Relaxed crystal structures

Ti6Ga2C (Fm-3m), relaxed in r2SCAN:
{"group": "Fm-3m", "cell": {"a": 8.174}, "sites": [["Ti", "24e", 0.2546, 0, 0], ["Ga", "8c", 0.25, 0.25, 0.25], ["C", "4a", 0, 0, 0]]}

Ti6Ga2C (Fm-3m), no spin, relaxed in r2SCAN:
{"group": "Fm-3m", "cell": {"a": 8.169}, "sites": [["Ti", "24e", 0.2553, 0, 0], ["Ga", "8c", 0.25, 0.25, 0.25], ["C", "4a", 0, 0, 0]]}

Ti6Ga2C (P4/mmm), relaxed in PBEsol:
{"group": "P4/mmm", "cell": {"a": 4.099, "c": 7.892}, "sites": [["Ti", "2e", 0, 0.5, 0.5], ["Ti", "2f", 0, 0.5, 0], ["Ti", "2g", 0, 0, 0.2653], ["Ga", "2h", 0.5, 0.5, 0.2509], ["C", "1a", 0, 0, 0]]}

V2GaC (P63/mmc), relaxed in PBEsol:
{"group": "P6_3/mmc", "cell": {"a": 2.901, "c": 12.716}, "sites": [["V", "4f", "1/3", "2/3", 0.5859], ["Ga", "2c", "1/3", "2/3", 0.25], ["C", "2a", 0, 0, 0]]}
